Relaxed crystal structures

Tl2Pb2Ge2O7 (P-3m1), relaxed in r2SCAN:
{"group": "P-3m1", "cell": {"a": 5.865, "c": 7.96}, "sites": [["Tl", "2d", "1/3", "2/3", 0.4165], ["Pb", "2d", "1/3", "2/3", 0.8827], ["Ge", "2c", 0, 0, 0.2235], ["O", "1a", 0, 0, 0], ["O", "6i", 0.1638, 0.8362, 0.71]]}

Cd2ZnGe3O9 (P-3), relaxed in r2SCAN:
{"group": "P-3", "cell": {"a": 5.063, "c": 14.641}, "sites": [["Zn", "2d", "1/3", "2/3", 0.0346], ["Cd", "2c", 0, 0, 0.361], ["Cd", "2d", "1/3", "2/3", 0.2944], ["Ge", "2c", 0, 0, 0.1478], ["Ge", "2d", "1/3", "2/3", 0.8353], ["Ge", "2d", "1/3", "2/3", 0.507], ["O", "6g", 0.3472, 0.3064, 0.0847], ["O", "6g", 0.3221, 0.0505, 0.2291], ["O", "6g", 0.01, 0.6172, 0.4268]]}

Cd2Ge3O8 (C2/m), relaxed in r2SCAN:
{"group": "C2/m", "cell": {"a": 10.87, "b": 5.842, "c": 4.935, "beta": 109.44}, "sites": [["Cd", "4i", 0.7213, 0, 0.6607], ["Ge", "2c", 0, 0, 0.5], ["Ge", "4g", 0, 0.2628, 0], ["O", "8j", 0.1007, 0.2213, 0.3884], ["O", "4i", 0.0975, 0, 0.9019], ["O", "4i", 0.605, 0, 0.9526]]}

ZnIn2GeO6 (R3), relaxed in r2SCAN:
{"group": "R3", "cell": {"a": 5.265, "c": 13.902}, "sites": [["In", "3a", 0, 0, 0.358], ["In", "3a", 0, 0, 0.635], ["Zn", "3a", 0, 0, 0.1385], ["Ge", "3a", 0, 0, 0.8483], ["O", "9b", 0.3374, 0.0441, 0.2489], ["O", "9b", 0.7164, 1.0016, 0.7582]]}

Cd3ZnGe4O12 (R3), relaxed in r2SCAN:
{"group": "R3", "cell": {"a": 5.081, "c": 29.432}, "sites": [["Zn", "3a", 0, 0, 0.6837], ["Cd", "3a", 0, 0, 0.3146], ["Cd", "3a", 0, 0, 0.1815], ["Cd", "3a", 0, 0, 0.8148], ["Ge", "3a", 0, 0, 0.0757], ["Ge", "3a", 0, 0, 0.9208], ["Ge", "3a", 0, 0, 0.4173], ["Ge", "3a", 0, 0, 0.5802], ["O", "9b", 0.6561, 0.6909, 0.0444], ["O", "9b", 0.3457, 0.2776, 0.9536], ["O", "9b", 0.6774, 0.9483, 0.1158], ["O", "9b", 0.3228, 0.0485, 0.8805]]}

Cd3ZnGe4O12 (I41/a), relaxed in r2SCAN:
{"group": "I4_1/a", "origin": 2, "cell": {"a": 12.27, "c": 12.205}, "sites": [["Cd", "16f", 0.1252, 0.0098, 0.7403], ["Cd", "8e", 0, 0.25, 0.3782], ["Zn", "8d", 0, 0, 0.5], ["Ge", "8c", 0, 0, 0], ["Ge", "4b", 0, 0.25, 0.625], ["Ge", "4a", 0, 0.25, 0.125], ["Ge", "16f", 0.1257, 0.0094, 0.246], ["O", "16f", 0.0279, 0.0577, 0.3375], ["O", "16f", 0.0401, 0.9539, 0.1411], ["O", "16f", 0.2219, 0.1079, 0.1952], ["O", "16f", 0.2148, 0.9112, 0.2966], ["O", "16f", 0.9445, 0.1552, 0.5321], ["O", "16f", 0.8971, 0.208, 0.2172]]}

Cd3ZnGe4O12 (R-3), relaxed in r2SCAN:
{"group": "R-3", "cell": {"a": 5.075, "c": 58.946}, "sites": [["Zn", "6c", 0, 0, 0.342], ["Cd", "6c", 0, 0, 0.4062], ["Cd", "6c", 0, 0, 0.0896], ["Cd", "6c", 0, 0, 0.1584], ["Ge", "6c", 0, 0, 0.0366], ["Ge", "6c", 0, 0, 0.7075], ["Ge", "6c", 0, 0, 0.7888], ["Ge", "6c", 0, 0, 0.459], ["O", "18f", 0.3472, 0.3065, 0.021], ["O", "18f", 0.322, 0.0508, 0.0568], ["O", "18f", 0.0101, 0.6169, 0.1058], ["O", "18f", 0.9899, 0.3825, 0.1421]]}
